Relaxed structures: P3121 Te(10-10) on I4/mmm Dy2O2Te(103)

4 cells of Te(10-10) on 3 of Dy2O2Te(103), with [2-423] along [3-3-1]; the film is strained by −1.7% and −4.7% in the plane and +4.4% along its normal. The learned potential PET-MAD placed the film on the substrate, for up to three pairs of terminations. DFT then relaxed up to 6 Å on each side of the interface, with the rest of the substrate held and the rest of the film rigid, and the same atoms of each slab alone.

The interface (Dy48O48Te96), relaxed in r2SCAN+rVV10:
192
Lattice="-5.8478 -8.5114 0 5.8478 -8.5114 0 0 0 60.48" pbc="T T F"
O -1.948 -10.447 7.228
O 1.951 -10.447 7.228
O 0.001 -1.936 7.228
Te -0.007 -15.271 7.888
Dy -3.901 -9.66 7.945
Dy -0.003 -9.66 7.945
Dy 3.896 -9.66 7.945
Te -1.957 -6.76 7.888
Te 1.942 -6.76 7.888
Dy -1.951 -12.55 8.011
Dy 1.947 -12.55 8.011
Dy -0.002 -4.039 8.011
O -0.001 -11.735 8.67
O -1.95 -3.223 8.67
O 1.948 -3.223 8.67
O -1.949 -13.018 10.129
O 1.949 -13.018 10.129
O 0 -4.506 10.129
Te -1.947 -9.447 10.732
Te 1.951 -9.447 10.732
Dy -3.9 -6.677 10.692
Dy -0.001 -6.677 10.692
Dy 3.897 -6.677 10.692
Te 0.002 -0.936 10.732
Dy -0.001 -12.256 10.873
Dy -1.95 -3.745 10.873
Dy 1.948 -3.745 10.873
O 0 -14.386 11.482
O -1.949 -5.875 11.482
O 1.949 -5.875 11.482
O -3.898 -7.216 12.883
O 0 -7.216 12.883
O 3.899 -7.216 12.883
Dy 0 -14.939 13.629
Te -1.949 -12.142 13.591
Te 1.949 -12.142 13.591
Dy -3.899 -9.344 13.553
Dy 0 -9.344 13.553
Dy 3.899 -9.344 13.553
Dy -1.949 -6.428 13.629
Dy 1.949 -6.428 13.629
Te 0 -3.63 13.591
O -1.949 -8.556 14.299
O 1.949 -8.556 14.299
O 0 -0.044 14.299
O -3.898 -9.895 15.716
O 0 -9.895 15.716
O 3.898 -9.895 15.716
Dy 0 -12.023 16.386
Te -3.898 -6.309 16.424
Te 0 -6.309 16.424
Te 3.899 -6.309 16.424
Dy -1.949 -3.511 16.386
Dy 1.949 -3.511 16.386
Dy -1.949 -9.106 16.461
Dy 1.949 -9.106 16.461
Dy 0 -0.595 16.461
O -1.949 -11.234 17.132
O 1.949 -11.234 17.132
O 0 -2.723 17.132
O 0 -12.573 18.548
O -1.949 -4.062 18.548
O 1.949 -4.062 18.548
Dy 0 -14.701 19.219
Dy -1.949 -6.19 19.219
Dy 1.949 -6.19 19.219
Dy -1.949 -11.785 19.294
Dy 1.949 -11.785 19.294
Te -3.899 -8.987 19.256
Te 0 -8.987 19.256
Te 3.899 -8.987 19.256
Dy 0 -3.273 19.294
O -1.949 -13.913 19.965
O 1.949 -13.913 19.965
O 0 -5.401 19.965
O 0 -15.252 21.381
O -1.949 -6.74 21.381
O 1.949 -6.74 21.381
Te 0 -11.666 22.089
Dy -1.949 -8.868 22.052
Dy 1.949 -8.868 22.052
Dy -3.899 -5.952 22.127
Dy 0 -5.952 22.127
Dy 3.898 -5.952 22.127
Te -1.949 -3.154 22.089
Te 1.949 -3.154 22.089
Dy 0 -0.357 22.052
O -3.898 -8.08 22.797
O 0 -8.08 22.797
O 3.898 -8.08 22.797
O -1.952 -9.411 24.218
O 1.953 -9.435 24.194
O 0.002 -0.925 24.196
Dy -1.941 -11.543 24.836
Te 0.018 -14.319 24.906
Dy 1.948 -11.548 24.885
Te 1.951 -5.814 24.891
Dy -0.005 -3.044 24.876
Dy -3.912 -8.63 24.98
Dy 0.008 -8.632 24.96
Dy 3.907 -8.642 24.961
Te -1.94 -5.898 25.03
O -3.904 -10.773 25.584
O 0.006 -10.762 25.602
O 3.9 -10.783 25.622
O -1.938 -12.066 26.995
O 1.947 -12.046 27.086
O -0.004 -3.562 27.082
Te 1.957 -8.386 27.583
Dy -1.907 -14.177 27.683
Dy -3.871 -11.295 27.719
Te 5.8 -8.45 27.688
Dy 1.913 -14.152 27.784
Dy -0.025 -11.27 27.763
Dy 3.901 -11.306 27.792
Dy -0.014 -5.658 27.789
Te -1.929 -8.625 28.005
O 2.013 -4.897 28.335
O -0.043 -13.36 28.407
O -1.96 -4.907 28.43
Te 1.263 -9.614 30.432
Te -4.104 -9.502 30.381
Te 1.185 -5.277 30.868
Te 1.661 -14.03 31
Te 3.464 -11.251 31.277
Te 3.384 -7.071 31.456
Te -2.353 -11.383 31.678
Te -2.209 -7.259 32.062
Te -0.424 -1.011 32.287
Te -0.504 -14.023 32.769
Te -0.376 -9.785 32.846
Te -0.436 -5.353 33.119
Te 1.593 -11.88 34.813
Te -4.244 -7.612 34.798
Te 1.62 -7.601 34.825
Te 1.615 -3.276 34.819
Te -2.244 -13.617 35.866
Te -2.244 -9.361 35.866
Te 3.604 -9.361 35.866
Te -2.244 -5.105 35.866
Te -0.283 -16.108 36.912
Te -0.283 -11.852 36.912
Te -0.283 -7.596 36.912
Te -0.283 -3.341 36.912
Te 1.655 -13.964 38.852
Te -4.193 -9.708 38.852
Te 1.655 -9.708 38.852
Te 1.655 -5.452 38.852
Te -2.244 -11.489 39.903
Te 3.604 -11.489 39.903
Te -2.244 -7.233 39.903
Te 3.604 -7.233 39.903
Te -0.283 -13.98 40.949
Te -0.283 -9.724 40.949
Te -0.283 -5.469 40.949
Te -0.283 -1.213 40.949
Te 1.655 -11.836 42.889
Te -4.193 -7.58 42.889
Te 1.654 -7.58 42.889
Te 1.655 -3.325 42.889
Te -2.244 -13.617 43.939
Te -2.244 -9.361 43.939
Te 3.604 -9.361 43.939
Te -2.244 -5.105 43.939
Te -0.283 -16.108 44.985
Te -0.283 -11.852 44.985
Te -0.283 -7.596 44.985
Te -0.283 -3.341 44.985
Te 1.655 -13.964 46.926
Te -4.193 -9.708 46.926
Te 1.655 -9.708 46.926
Te 1.655 -5.452 46.926
Te -2.244 -11.489 47.976
Te 3.604 -11.489 47.976
Te -2.244 -7.233 47.976
Te 3.604 -7.233 47.976
Te -0.235 -14.001 49.025
Te -0.235 -9.745 49.025
Te -0.235 -5.49 49.025
Te -0.235 -1.234 49.025
Te 1.929 -11.893 51.072
Te -3.919 -7.637 51.072
Te 1.929 -7.637 51.072
Te 1.929 -3.381 51.072
Te -1.948 -13.666 52.196
Te -1.948 -9.411 52.196
Te 3.9 -9.411 52.196
Te -1.948 -5.155 52.196
Te 0.052 -16.185 53.165
Te 0.051 -11.929 53.165
Te 0.052 -7.673 53.165
Te 0.052 -3.417 53.165

The strained slab of P3121 Te(10-10) alone (Te72), relaxed in r2SCAN+rVV10:
72
Lattice="-5.8478 -8.5114 0 5.8478 -8.5114 0 0 0 35.84" pbc="T T F"
Te 1.449 -14.067 6.783
Te -4.398 -9.811 6.783
Te 1.449 -9.811 6.783
Te 1.45 -5.556 6.783
Te -2.394 -11.571 7.774
Te 3.454 -11.571 7.774
Te -2.394 -7.315 7.774
Te 3.454 -7.315 7.774
Te -0.43 -14.017 8.836
Te -0.43 -9.761 8.836
Te -0.43 -5.505 8.836
Te -0.43 -1.25 8.836
Te 1.671 -11.857 10.813
Te -4.177 -7.602 10.813
Te 1.671 -7.602 10.813
Te 1.671 -3.346 10.813
Te -2.168 -13.614 11.866
Te -2.168 -9.358 11.866
Te 3.68 -9.358 11.866
Te -2.168 -5.102 11.866
Te -0.207 -16.105 12.912
Te -0.207 -11.849 12.912
Te -0.207 -7.594 12.912
Te -0.207 -3.338 12.912
Te 1.731 -13.961 14.852
Te -4.117 -9.705 14.852
Te 1.731 -9.705 14.852
Te 1.731 -5.449 14.852
Te -2.168 -11.486 15.903
Te 3.68 -11.486 15.903
Te -2.168 -7.23 15.903
Te 3.68 -7.23 15.903
Te -0.207 -13.977 16.949
Te -0.207 -9.722 16.949
Te -0.207 -5.466 16.949
Te -0.207 -1.21 16.949
Te 1.731 -11.833 18.889
Te -4.117 -7.577 18.889
Te 1.731 -7.577 18.889
Te 1.731 -3.322 18.889
Te -2.168 -13.614 19.94
Te -2.168 -9.358 19.94
Te 3.68 -9.358 19.94
Te -2.168 -5.102 19.94
Te -0.207 -16.105 20.985
Te -0.207 -11.849 20.985
Te -0.207 -7.594 20.985
Te -0.207 -3.338 20.985
Te 1.731 -13.961 22.926
Te -4.117 -9.705 22.926
Te 1.731 -9.705 22.926
Te 1.731 -5.449 22.926
Te -2.168 -11.486 23.976
Te 3.68 -11.486 23.976
Te -2.168 -7.23 23.976
Te 3.68 -7.23 23.976
Te -0.159 -13.998 25.025
Te -0.159 -9.742 25.025
Te -0.159 -5.487 25.025
Te -0.159 -1.231 25.025
Te 2.005 -11.89 27.072
Te -3.843 -7.634 27.072
Te 2.005 -7.634 27.072
Te 2.005 -3.379 27.072
Te -1.872 -13.663 28.196
Te -1.872 -9.408 28.196
Te 3.976 -9.408 28.196
Te -1.872 -5.152 28.196
Te 0.128 -16.182 29.165
Te 0.128 -11.926 29.165
Te 0.128 -7.67 29.165
Te 0.128 -3.415 29.165
